Relaxed structures from a DFT study of an O vacancy near the interface of amorphous Al2O3 on amorphous InGa3Zn2O8

They can include metastable forms and reference structures, such as a clean host or a free molecule. Learned potentials proposed many of the starting structures, and made any amorphous part.

A periodic cell (Al52Ga30In10O157Zn20, charge +1, net moment 1 μB), relaxed in r2SCAN:
269
Lattice="11 0 0 0 11 0 0 0 25.3497" pbc="T T T"
Ga 8.359 3.922 0.252
O 7.832 9.382 0.273
O 0.305 9.888 0.334
In 2.488 3.845 0.43
Zn 7.536 0.333 0.731
Zn 3.595 0.525 0.717
Ga 3.441 7.308 0.834
O 5.444 7.359 0.908
Ga 9.573 9.095 0.939
Ga 5.486 5.096 0.997
O 3.658 5.46 1.15
O 5.758 3.144 1.213
O 8.95 5.465 1.19
In 10.973 6.178 1.214
O 1.572 7.678 1.183
O 3.018 2.211 1.647
O 8.962 2.822 1.624
Zn 10.906 2.887 1.705
O 0.361 1.014 1.77
O 3.388 9.838 1.772
Zn 1.478 9.579 1.946
O 8.999 10.561 2.148
O 6.252 0.344 2.212
O 0.806 4.483 2.316
O 9.891 7.789 2.312
Ga 6.02 2.09 2.656
O 5.984 5.501 2.771
Zn 8.29 6.386 2.813
O 7.248 7.981 3.085
Ga 10.311 0.39 3.163
Ga 5.538 7.337 3.154
Zn 8.696 3.654 3.308
Ga 2.836 2.067 3.44
Ga 3.935 9.963 3.512
In 7.334 9.987 3.465
O 0.399 9.835 3.6
O 4.639 2.61 3.878
Ga 10.7 8.08 3.947
O 7.264 2.446 3.973
Zn 4.764 4.689 3.996
O 0.981 6.766 3.961
O 2.876 0.379 4.079
Ga 1.286 4.854 4.067
O 10.003 1.87 4.278
O 8.723 5.22 4.337
O 1.757 2.984 4.549
O 5.488 9.86 4.451
O 3.082 5.256 4.819
O 3.038 8.914 4.944
O 8.671 10.679 4.952
O 5.18 7.227 5.067
Zn 1.651 10.343 5.099
Ga 8.312 1.512 5.229
Zn 2.425 7.113 5.254
Ga 5.495 2.474 5.575
O 9.969 8 5.595
O 5.906 4.281 5.653
O 0.516 4.715 5.816
Zn 10.695 2.937 5.858
Ga 4.734 8.846 5.945
O 6.657 1.173 6.159
In 7.816 4.979 6.252
Zn 4.835 5.928 6.416
O 8.771 2.844 6.521
In 2.449 3.868 6.537
Zn 10.691 6.348 6.524
O 4.04 2.432 6.737
In 9.093 9.543 6.713
O 0.611 10.306 6.664
O 4.521 10.436 6.971
O 1.504 7.134 7.084
O 7.039 9.156 7.166
O 0.954 2.482 7.433
Ga 6.289 10.816 7.399
O 9.225 5.712 7.513
Zn 1.497 0.622 7.733
O 3.659 5.12 7.75
O 6.334 6.035 7.652
O 4.244 8.021 7.74
Ga 0.907 8.742 7.7
O 8.85 0.187 8.129
O 10.178 8.658 8.357
Ga 4.421 1.906 8.453
In 8.027 2.193 8.489
Ga 3.855 9.768 8.642
O 6.105 1.159 8.721
Zn 2.958 6.718 8.748
In 6.197 7.829 8.793
O 3.123 0.701 8.86
Ga 5.437 4.828 8.923
O 2.049 9.422 8.913
O 7.12 3.995 9.03
Ga 0.37 2.743 9.213
Zn 8.78 5.106 9.277
O 9.645 3.204 9.54
O 4.488 3.292 9.648
O 5.481 9.704 9.602
O 0.26 0.871 9.685
O 1.614 3.961 9.814
Ga 9.549 7.89 9.89
Ga 9.58 10.983 9.851
O 4.858 6.304 9.961
O 7.81 7.353 9.974
Zn 1.906 0.017 10.347
O 10.057 6.209 10.394
O 2.053 6.933 10.546
Zn 6.269 0.238 10.579
O 8.184 1.029 10.579
Ga 3.079 3.343 10.823
O 9.849 9.471 10.936
In 0.746 5.38 11.201
O 3.007 9.801 11.301
O 2.441 1.738 11.479
In 9.151 2.615 11.688
Zn 7.896 6.335 11.732
Ga 4.486 6.349 11.78
Ga 2.204 8.279 11.846
O 3.54 4.675 12.031
O 5.296 1.032 12.056
O 0.005 3.525 12.068
O 8.193 4.47 12.121
O 6.117 6.91 12.401
Zn 3.656 0.167 12.523
O 10.276 1.036 12.772
Ga 1.05 1.55 12.751
Ga 9.882 9.13 12.817
O 3.497 7.462 12.937
O 8.526 7.868 12.941
O 0.644 8.333 12.959
O 0.672 5.652 13.29
Ga 6.18 1.872 13.396
O 1.944 0.052 13.473
Ga 6.766 8.255 13.532
O 8.027 2.115 13.611
O 5.984 3.685 13.653
Zn 4.097 4.121 13.765
Al 7.823 4.107 13.815
O 6.58 10.05 13.762
Al 0.167 4.068 13.857
O 1.382 2.777 14.022
Al 0.719 7.081 14.259
O 9.724 10.032 14.415
Ga 9.445 0.944 14.56
O 9.531 4.032 14.575
O 7.503 5.624 14.775
Al 3.756 7.516 14.786
O 4.209 5.716 14.989
O 5.525 1.373 15.11
O 5.775 7.628 15.071
O 3.388 9.317 15.068
Al 2.017 10.484 15.115
O 2.109 6.838 15.258
O 10.35 7.297 15.314
Al 6.488 10.854 15.301
O 3.313 3.442 15.508
Al 5.882 5.801 15.606
Al 8.791 6.504 15.713
Al 1.511 2.514 15.8
O 0.838 4.307 15.823
Al 2.542 5.151 15.836
O 8.084 0.375 15.903
O 10.561 1.915 15.858
Al 9.969 9.011 15.924
O 2.33 0.954 16.033
O 0.7 9.67 16.03
O 8.286 8.229 16.07
Al 4.82 2.71 16.161
Al 9.85 3.578 16.363
O 5.852 4.139 16.464
O 5.762 9.821 16.506
Al 6.612 8.227 16.719
Al 4.093 9.373 16.714
O 8.154 2.887 16.943
O 9.043 5.199 16.921
O 4.104 7.661 17.004
O 6.729 6.386 17.163
Al 7.369 4.436 17.353
Al 8.047 1.226 17.462
O 2.633 5.312 17.584
O 4.386 1.968 17.661
O 2.956 10.207 17.653
O 1.624 2.586 17.751
Al 1.197 9.642 17.764
Al 2.761 1.04 17.905
Al 2.931 6.983 18.128
O 10.265 9.14 18.11
O 10.405 3.49 18.184
O 1.474 7.972 18.228
O 6.615 0.649 18.324
Al 1.285 4.346 18.358
O 6.917 8.558 18.447
O 9.437 0.832 18.486
Al 0.004 1.821 18.526
O 0.981 0.235 18.579
O 0.215 5.741 18.628
Al 9.544 5.073 18.948
Al 7.329 6.853 18.909
Al 10.827 7.459 18.945
O 7.586 4.793 19.079
O 9.074 6.882 19.057
Al 5.212 1.593 19.215
Al 6.456 10.097 19.346
Al 9.522 10.259 19.348
O 3.476 0.967 19.669
O 4.817 9.379 19.659
O 3.55 6.791 19.751
O 1.996 4.237 20.073
O 6.054 6.466 20.09
O 0.554 1.925 20.243
O 6.023 2.948 20.158
O 8.02 10.059 20.229
Al 1.056 0.178 20.479
Al 6.231 4.733 20.541
O 5.797 0.491 20.621
Al 4.98 7.844 20.609
O 2.178 9.77 20.598
O 9.831 4.733 20.685
O 0.228 7.546 20.675
Al 3.857 10.502 20.665
Al 3.012 5.517 20.825
O 10.501 10.364 20.78
Al 1.385 3.046 21.258
Al 6.643 1.838 21.492
O 4.449 4.662 21.453
Al 0.076 5.873 21.526
Al 1.78 8.173 21.521
O 6.286 8.561 21.688
O 3.654 8.17 21.848
O 1.838 6.269 21.903
Al 7.656 9.563 21.896
O 8.316 2.367 22.001
O 7.239 4.911 22.079
Al 8.938 4.241 22.17
O 1.073 0.435 22.286
O 2.757 2.465 22.29
O 0.459 3.986 22.392
O 3.985 10.929 22.482
Al 10.681 10.202 22.591
Al 4.203 3.411 22.686
O 9.148 9.068 22.735
O 9.816 6.061 22.779
O 7.176 0.105 22.856
O 5.68 2.443 22.867
O 0.868 8.86 23.025
Al 2.554 0.823 23.06
Al 4.293 7.966 23.436
Al 8.509 1.358 23.479
Al 6.63 5.797 23.503
Al 5.45 10.823 23.519
O 5.065 6.444 23.627
Al 9.278 7.494 23.58
O 10.014 0.474 23.913
O 9.311 3.785 23.973
Al 0.082 3.961 24.072
O 7.619 7.138 24.144
O 5.421 9.179 24.177
O 4.112 3.507 24.453
O 2.915 8.052 24.548
O 2.162 0.513 24.725
Al 5.731 2.553 24.783
Al 1.109 8.417 24.755
O 5.142 0.839 24.925
O 7.557 1.915 24.881
O 6.686 4.617 24.891
O 0.974 5.161 24.989
O 10.34 7.721 24.995
O 0.579 2.595 25.09
Al 6.579 8.236 25.135
Al 0.453 0.744 25.266

A periodic cell (Al52Ga30In10O157Zn20, charge +1, net moment 1 μB), relaxed in r2SCAN:
269
Lattice="11 0 0 0 11 0 0 0 25.3497" pbc="T T T"
Ga 8.38 3.928 0.256
O 7.847 9.39 0.275
O 0.311 9.892 0.331
In 2.486 3.852 0.432
Zn 7.571 0.34 0.743
Zn 3.592 0.53 0.717
Ga 3.458 7.335 0.821
Ga 9.585 9.094 0.939
Ga 5.466 4.987 1
O 5.41 7.512 0.998
O 3.678 5.476 1.122
O 5.758 3.09 1.21
O 8.985 5.46 1.192
In 10.999 6.184 1.214
O 1.589 7.684 1.177
O 3.021 2.22 1.646
O 8.966 2.812 1.619
Zn 10.912 2.889 1.705
O 0.369 1.016 1.769
O 3.385 9.851 1.771
Zn 1.482 9.585 1.946
O 6.268 0.323 2.208
O 9.015 10.56 2.153
O 0.834 4.479 2.304
O 9.913 7.791 2.311
Ga 6.025 2.06 2.671
O 5.994 5.489 2.732
Zn 8.322 6.372 2.815
Ga 5.567 7.338 3.1
O 7.286 7.963 3.108
Ga 10.325 0.391 3.167
Zn 8.711 3.631 3.315
Ga 2.845 2.068 3.44
Ga 3.946 9.963 3.507
In 7.352 9.973 3.467
O 0.411 9.838 3.605
O 4.649 2.611 3.877
Ga 10.716 8.081 3.948
O 7.273 2.432 3.974
Zn 4.79 4.708 4.003
O 0.993 6.762 3.951
O 2.894 0.383 4.083
Ga 1.299 4.85 4.063
O 10.007 1.875 4.275
O 8.736 5.202 4.337
O 5.503 9.857 4.444
O 1.76 2.979 4.548
O 3.092 5.249 4.814
O 3.05 8.912 4.937
O 5.179 7.215 5.028
O 8.684 10.676 4.955
Zn 1.67 10.343 5.101
Ga 8.32 1.504 5.237
Zn 2.441 7.109 5.244
Ga 5.501 2.474 5.576
O 5.917 4.28 5.649
O 9.983 7.996 5.595
O 0.526 4.715 5.811
Zn 10.701 2.941 5.858
Ga 4.752 8.836 5.928
O 6.664 1.173 6.164
In 7.827 4.974 6.254
Zn 4.846 5.943 6.412
O 8.78 2.839 6.524
In 2.459 3.868 6.534
Zn 10.703 6.344 6.525
O 4.046 2.429 6.736
In 9.101 9.536 6.713
O 0.624 10.303 6.664
O 4.53 10.428 6.96
O 1.517 7.13 7.078
O 7.046 9.149 7.159
O 0.959 2.486 7.432
Ga 6.295 10.81 7.398
O 9.237 5.706 7.514
O 6.345 6.033 7.645
Zn 1.502 0.627 7.724
O 3.674 5.119 7.744
O 4.259 8.009 7.721
Ga 0.918 8.737 7.696
O 8.852 0.18 8.129
O 10.189 8.652 8.356
Ga 4.424 1.899 8.451
In 8.029 2.187 8.489
Ga 3.863 9.758 8.625
O 6.107 1.152 8.722
Zn 2.963 6.717 8.742
In 6.207 7.824 8.789
O 3.126 0.691 8.851
Ga 5.439 4.824 8.914
O 2.064 9.4 8.915
O 7.123 3.992 9.024
Ga 0.374 2.739 9.212
Zn 8.785 5.1 9.276
O 9.648 3.198 9.54
O 4.491 3.286 9.645
O 5.485 9.697 9.593
O 0.266 0.865 9.68
O 1.618 3.957 9.813
Ga 9.558 7.885 9.888
Ga 9.585 10.979 9.85
O 4.864 6.301 9.955
O 7.818 7.35 9.972
Zn 1.912 0.006 10.338
O 10.062 6.204 10.395
O 2.063 6.926 10.547
Zn 6.27 0.231 10.577
O 8.187 1.023 10.579
Ga 3.084 3.338 10.821
O 9.855 9.467 10.935
In 0.753 5.375 11.201
O 3.01 9.797 11.305
O 2.443 1.733 11.474
In 9.154 2.611 11.687
Zn 7.9 6.332 11.729
Ga 4.488 6.346 11.774
Ga 2.208 8.274 11.845
O 3.545 4.671 12.028
O 5.299 1.027 12.055
O 0.008 3.52 12.066
O 8.194 4.466 12.119
O 6.12 6.907 12.396
Zn 3.657 0.165 12.522
Ga 1.053 1.546 12.746
O 10.278 1.032 12.77
Ga 9.886 9.125 12.815
O 3.501 7.457 12.936
O 8.53 7.864 12.94
O 0.648 8.328 12.958
O 0.676 5.646 13.289
Ga 6.183 1.867 13.395
O 1.945 0.05 13.472
Ga 6.768 8.251 13.53
O 8.03 2.111 13.61
O 5.987 3.681 13.653
Zn 4.1 4.118 13.762
Al 7.825 4.104 13.814
O 6.583 10.045 13.761
Al 0.169 4.064 13.855
O 1.384 2.772 14.019
Al 0.722 7.077 14.257
O 9.726 10.028 14.413
Ga 9.448 0.941 14.558
O 9.534 4.029 14.573
O 7.506 5.62 14.774
Al 3.758 7.512 14.784
O 4.212 5.711 14.989
O 5.527 1.369 15.109
O 5.778 7.624 15.07
O 3.39 9.313 15.067
Al 2.018 10.48 15.113
O 2.112 6.833 15.257
O 10.352 7.293 15.312
Al 6.491 10.85 15.3
O 3.314 3.437 15.505
Al 5.885 5.796 15.605
Al 8.793 6.5 15.711
Al 1.512 2.51 15.797
O 0.838 4.303 15.82
Al 2.543 5.146 15.834
O 8.087 0.371 15.901
O 10.563 1.911 15.857
Al 9.971 9.008 15.921
O 2.332 0.95 16.032
O 0.701 9.667 16.029
O 8.288 8.225 16.069
Al 4.823 2.706 16.158
Al 9.854 3.576 16.362
O 5.855 4.135 16.464
O 5.764 9.817 16.505
Al 6.613 8.223 16.716
Al 4.094 9.37 16.712
O 8.158 2.885 16.941
O 9.046 5.196 16.921
O 4.106 7.657 17.003
O 6.732 6.382 17.162
Al 7.372 4.433 17.354
Al 8.051 1.224 17.459
O 2.634 5.307 17.582
O 4.386 1.966 17.659
O 2.958 10.204 17.653
O 1.626 2.583 17.75
Al 1.198 9.638 17.763
Al 2.762 1.037 17.902
Al 2.932 6.978 18.124
O 10.267 9.137 18.111
O 10.407 3.487 18.186
O 1.474 7.967 18.226
O 6.618 0.65 18.321
Al 1.29 4.341 18.362
O 6.917 8.554 18.444
O 9.439 0.83 18.486
Al 0.007 1.819 18.526
O 0.983 0.232 18.578
O 0.22 5.735 18.638
Al 9.546 5.069 18.95
Al 7.331 6.849 18.906
Al 10.828 7.456 18.945
O 7.59 4.788 19.081
O 9.076 6.879 19.053
Al 5.212 1.594 19.213
Al 6.459 10.095 19.338
Al 9.524 10.256 19.347
O 3.474 0.967 19.667
O 3.553 6.785 19.746
O 4.82 9.377 19.658
O 2.009 4.23 20.074
O 6.056 6.461 20.085
O 0.559 1.924 20.242
O 6.018 2.95 20.164
O 8.02 10.054 20.225
Al 1.06 0.176 20.477
O 5.797 0.49 20.614
Al 6.232 4.735 20.55
Al 4.983 7.839 20.601
O 2.182 9.765 20.597
O 9.824 4.737 20.69
O 0.225 7.549 20.676
Al 3.859 10.503 20.658
Al 3.013 5.517 20.828
O 10.502 10.365 20.78
Al 1.391 3.043 21.259
Al 6.644 1.833 21.489
O 4.452 4.676 21.474
Al 0.07 5.877 21.528
Al 1.781 8.171 21.52
O 6.29 8.545 21.686
O 3.661 8.15 21.845
O 1.834 6.268 21.9
Al 7.657 9.554 21.892
O 8.314 2.373 22.001
O 7.231 4.92 22.098
Al 8.931 4.248 22.176
O 1.079 0.435 22.282
O 2.762 2.468 22.299
O 0.462 3.988 22.389
O 3.986 10.924 22.474
Al 10.683 10.201 22.589
Al 4.208 3.414 22.696
O 9.147 9.065 22.736
O 7.178 0.106 22.839
O 9.809 6.065 22.783
O 5.679 2.434 22.866
O 0.87 8.862 23.02
Al 2.558 0.821 23.058
Al 4.302 7.975 23.435
Al 8.512 1.352 23.471
Al 6.632 5.803 23.533
Al 5.453 10.823 23.507
Al 9.275 7.497 23.591
O 5.073 6.461 23.707
O 10.018 0.473 23.907
O 9.315 3.786 23.972
Al 0.087 3.963 24.068
O 7.619 7.143 24.178
O 5.435 9.184 24.161
O 4.132 3.511 24.465
O 2.92 8.074 24.538
O 2.163 0.518 24.721
Al 5.742 2.521 24.775
Al 1.117 8.426 24.75
O 5.133 0.827 24.915
O 7.561 1.901 24.874
O 6.699 4.61 24.912
O 0.983 5.165 24.98
O 10.351 7.723 24.995
O 0.579 2.598 25.088
Al 6.572 8.261 25.158
Al 0.456 0.747 25.264

A periodic cell (Al52Ga30In10O157Zn20, charge +1, net moment 1 μB), relaxed in r2SCAN:
269
Lattice="11 0 0 0 11 0 0 0 25.3497" pbc="T T T"
Ga 8.408 3.961 0.26
O 7.869 9.37 0.283
O 0.318 9.898 0.327
In 2.468 3.852 0.428
Zn 7.6 0.314 0.739
Zn 3.592 0.569 0.71
Ga 3.468 7.342 0.821
Ga 5.433 4.882 0.942
Ga 9.606 9.078 0.957
O 3.688 5.48 1.088
O 5.388 7.643 1.054
O 5.758 3.024 1.195
O 9.027 5.479 1.186
In 0.04 6.195 1.249
O 1.608 7.716 1.177
O 8.96 2.818 1.605
O 3.01 2.243 1.66
Zn 10.905 2.879 1.709
O 0.366 1.009 1.766
O 3.389 9.938 1.807
Zn 1.495 9.64 1.936
O 6.276 0.268 2.196
O 9.024 10.55 2.154
O 0.848 4.453 2.301
O 9.939 7.794 2.351
O 6.029 5.452 2.634
Ga 6.057 2.004 2.659
Zn 8.376 6.369 2.823
Ga 5.601 7.287 3.002
O 7.298 7.928 3.138
Ga 10.329 0.38 3.177
Zn 8.719 3.615 3.317
Ga 2.836 2.094 3.455
In 7.371 9.944 3.471
Ga 3.962 10.097 3.526
O 0.429 9.84 3.606
O 1.083 6.753 3.818
O 7.301 2.395 3.946
O 4.677 2.541 3.861
Zn 4.886 4.605 3.92
Ga 10.797 8.064 3.981
Ga 1.314 4.842 4.065
O 2.872 0.436 4.16
Zn 2.98 7.116 4.173
O 10.018 1.874 4.269
O 8.745 5.186 4.332
O 5.51 9.812 4.424
O 1.738 2.97 4.575
O 3.163 5.177 4.627
O 3.047 8.932 4.845
O 5.067 7.195 4.92
O 8.718 10.661 4.937
Zn 1.658 10.311 5.127
Ga 8.337 1.491 5.237
Ga 5.508 2.444 5.576
O 5.942 4.251 5.6
O 10.101 7.986 5.642
O 0.555 4.74 5.801
Zn 10.711 2.958 5.853
Ga 4.686 8.827 5.911
O 6.675 1.141 6.134
In 7.839 4.966 6.259
Zn 4.825 5.917 6.333
O 8.789 2.842 6.505
In 2.46 3.871 6.52
Zn 10.789 6.327 6.645
O 4.051 2.426 6.72
In 9.135 9.534 6.704
O 0.644 10.272 6.704
O 4.539 10.435 6.934
O 7.085 9.137 7.152
O 0.955 2.498 7.433
Ga 6.315 10.789 7.393
O 9.236 5.719 7.51
O 1.4 7.04 7.479
O 6.331 6.048 7.554
Zn 1.49 0.637 7.737
O 3.701 5.094 7.69
O 4.263 8.019 7.665
Ga 0.898 8.727 7.797
O 8.841 0.217 8.08
Ga 4.433 1.902 8.437
In 8.037 2.201 8.484
O 10.147 8.815 8.457
Ga 3.872 9.761 8.602
O 6.114 1.153 8.698
Zn 2.944 6.699 8.697
O 3.136 0.7 8.84
In 6.213 7.802 8.752
O 7.123 4.016 8.944
Ga 5.431 4.826 8.854
O 2.088 9.422 8.965
Ga 0.368 2.753 9.216
Zn 8.8 5.142 9.286
O 9.643 3.223 9.537
O 4.499 3.289 9.631
O 5.508 9.692 9.554
O 0.264 0.864 9.667
O 1.631 3.959 9.806
Ga 9.588 10.944 9.793
O 4.869 6.3 9.883
O 7.83 7.231 9.928
Ga 9.541 7.884 9.923
Zn 1.936 0.019 10.338
O 10.18 6.237 10.336
O 8.201 1.02 10.546
Zn 6.278 0.241 10.558
O 2.29 6.895 10.697
Ga 3.094 3.326 10.81
O 9.78 9.47 10.97
In 0.82 5.395 11.21
O 3.029 9.821 11.34
O 2.439 1.732 11.479
In 9.153 2.611 11.671
Zn 7.747 6.313 11.73
Ga 4.305 6.412 11.678
Ga 2.205 8.337 11.933
O 5.302 1.047 12.033
O 0.002 3.54 12.047
O 3.512 4.668 12.017
O 8.176 4.474 12.104
O 5.985 6.959 12.325
Zn 3.667 0.191 12.544
O 10.271 1.054 12.781
Ga 1.049 1.545 12.752
Ga 9.816 9.099 12.828
O 8.442 7.851 12.927
O 3.463 7.487 13.02
O 0.605 8.329 12.967
O 0.697 5.644 13.301
Ga 6.171 1.88 13.387
O 1.942 0.055 13.485
Ga 6.671 8.256 13.49
O 8.019 2.12 13.596
O 5.978 3.691 13.656
Al 0.151 4.064 13.829
Al 7.818 4.106 13.804
Zn 4.103 4.165 13.751
O 6.53 10.052 13.753
O 1.36 2.777 14.024
Al 0.718 7.075 14.267
O 9.697 10.029 14.409
Ga 9.435 0.95 14.554
O 9.525 4.036 14.563
O 7.489 5.622 14.764
Al 3.736 7.516 14.84
O 4.191 5.714 15.019
O 5.506 1.376 15.098
O 5.764 7.623 15.073
O 3.369 9.325 15.098
Al 2.001 10.486 15.127
O 2.083 6.834 15.303
O 10.329 7.298 15.292
Al 6.467 10.856 15.293
O 3.296 3.44 15.5
Al 5.873 5.794 15.606
Al 8.774 6.505 15.702
Al 1.493 2.512 15.8
O 0.816 4.296 15.849
Al 2.524 5.138 15.846
O 8.066 0.379 15.89
O 10.549 1.911 15.861
Al 9.955 9.009 15.91
O 2.315 0.955 16.044
O 0.677 9.675 16.038
O 8.282 8.229 16.081
Al 4.804 2.712 16.152
Al 9.86 3.589 16.358
O 5.848 4.133 16.466
O 5.752 9.824 16.509
Al 6.604 8.228 16.709
Al 4.082 9.384 16.734
O 8.158 2.889 16.935
O 9.039 5.203 16.913
O 4.089 7.665 17.002
O 6.725 6.383 17.158
Al 7.369 4.432 17.349
Al 8.045 1.228 17.45
O 2.627 5.301 17.593
O 4.375 1.967 17.656
O 2.941 10.21 17.674
O 1.612 2.582 17.762
Al 1.178 9.639 17.773
Al 2.747 1.045 17.908
Al 2.917 6.976 18.123
O 10.262 9.137 18.133
O 10.394 3.492 18.195
O 1.464 7.968 18.232
O 6.612 0.656 18.318
Al 1.281 4.34 18.368
O 6.903 8.554 18.441
O 9.426 0.833 18.49
Al 10.993 1.823 18.537
O 0.965 0.233 18.591
O 0.214 5.736 18.655
Al 7.324 6.851 18.898
Al 9.538 5.068 18.956
Al 10.818 7.458 18.954
O 7.586 4.784 19.078
O 9.067 6.877 19.059
Al 5.204 1.6 19.208
Al 6.454 10.1 19.331
Al 9.517 10.261 19.354
O 3.465 0.975 19.672
O 3.546 6.785 19.743
O 4.817 9.378 19.662
O 2.013 4.226 20.08
O 6.049 6.458 20.076
O 6.007 2.955 20.165
O 8.011 10.045 20.225
O 0.552 1.927 20.254
Al 1.053 0.176 20.482
Al 6.235 4.737 20.547
O 5.791 0.492 20.608
Al 4.978 7.835 20.594
O 2.177 9.761 20.602
O 9.814 4.739 20.699
O 0.216 7.551 20.686
Al 3.85 10.506 20.651
Al 3.011 5.518 20.83
O 10.491 10.372 20.791
Al 1.395 3.043 21.266
Al 6.642 1.831 21.48
O 4.454 4.691 21.495
Al 0.065 5.877 21.532
Al 1.779 8.165 21.523
O 6.29 8.521 21.691
O 3.664 8.129 21.85
O 1.83 6.268 21.901
Al 7.657 9.533 21.889
O 8.309 2.369 21.999
O 7.227 4.924 22.101
Al 8.925 4.241 22.178
O 1.083 0.432 22.285
O 2.767 2.474 22.315
O 0.467 3.992 22.392
O 3.983 10.915 22.466
Al 10.683 10.196 22.593
Al 4.214 3.42 22.708
O 9.147 9.055 22.743
O 7.178 0.091 22.824
O 9.816 6.063 22.799
O 5.68 2.428 22.861
O 0.873 8.86 23.024
Al 2.563 0.819 23.057
Al 4.314 7.972 23.436
Al 8.511 1.332 23.459
Al 6.642 5.801 23.544
Al 5.454 10.813 23.489
Al 9.284 7.493 23.612
O 5.092 6.471 23.784
O 10.021 0.468 23.902
O 9.314 3.786 23.971
Al 0.084 3.98 24.068
O 7.628 7.134 24.199
O 5.45 9.181 24.15
O 4.159 3.522 24.484
O 2.933 8.086 24.539
O 2.162 0.533 24.722
Al 5.768 2.482 24.758
Al 1.127 8.434 24.753
O 5.12 0.813 24.893
O 7.565 1.857 24.865
O 6.718 4.582 24.904
O 0.986 5.177 24.983
O 10.365 7.723 25.012
O 0.573 2.608 25.087
Al 6.577 8.267 25.161
Al 0.451 0.753 25.256
